Relaxed surfaces of InTa3Se6 (P-62m)

Miller indices refer to the conventional cell with roughly a = 5.9 Å, c = 8.3 Å. A slab's termination, or an adsorbate's site, needn't be the most stable one. Unless it was free, the lattice is the bulk crystal's, which may come from another functional.

A (0001) slab (4 In, 24 Se and 12 Ta atoms), relaxed in r2SCAN+rVV10:
40
Lattice="5.9946 0 0 0 10.383 0 0 0 30.8404" pbc="T T F"
In 5.844 0 7.642
Se 2.012 0 9.741
Se 5.015 1.75 9.826
Se 1.99 3.468 9.754
Se 5.016 5.192 9.819
Se 1.99 6.915 9.754
Se 5.015 8.633 9.826
Ta 3.962 0 11.443
Ta 1.076 1.728 11.44
Ta 3.922 3.499 11.448
Ta 1.071 5.192 11.449
Ta 3.922 6.884 11.448
Ta 1.076 8.655 11.44
Se 2.018 0 13.117
Se 5.014 1.745 13.054
Se 1.984 3.451 13.139
Se 5.017 5.192 13.089
Se 1.984 6.932 13.139
Se 5.014 8.638 13.054
In 0.001 0 15.391
In 2.998 5.192 15.449
Se 4.981 1.741 17.701
Se 5.015 5.192 17.724
Se 4.981 8.642 17.701
Se 2.019 0 17.751
Se 2.017 3.447 17.787
Se 2.017 6.936 17.787
Ta 4.068 0 19.391
Ta 0.925 1.693 19.392
Ta 4.073 3.463 19.4
Ta 0.964 5.192 19.398
Ta 4.073 6.92 19.4
Ta 0.925 8.69 19.392
Se 2.019 0 21.022
Se 2.018 3.442 21.014
Se 2.018 6.941 21.014
Se 4.987 1.723 21.086
Se 5.01 5.192 21.1
Se 4.987 8.66 21.086
In 2.847 5.192 23.199

A (0001) slab (2 In, 12 Se and 6 Ta atoms), relaxed in r2SCAN+rVV10 with the first 7 atoms held:
20
Lattice="5.9946 0 0 -2.9973 5.1915 0 0 0 28.5122" pbc="T T F"
In 0 0 13.092
Se 2.01 0 15.42
Se -1.005 1.741 15.42
Se 1.992 3.451 15.42
Ta 4.017 0 17.077
Ta 0.989 1.713 17.077
Ta -2.008 3.478 17.077
Se 1.997 0 7.47
Se -0.999 1.73 7.47
Se 1.999 3.462 7.47
Ta 4 0 9.119
Ta 0.997 1.727 9.119
Ta -2 3.464 9.119
Se 2.006 0 10.782
Se -1.003 1.737 10.782
Se 1.994 3.455 10.782
Se 2.012 0 18.742
Se -1.006 1.742 18.742
Se 1.991 3.449 18.742
In 0 0 20.849
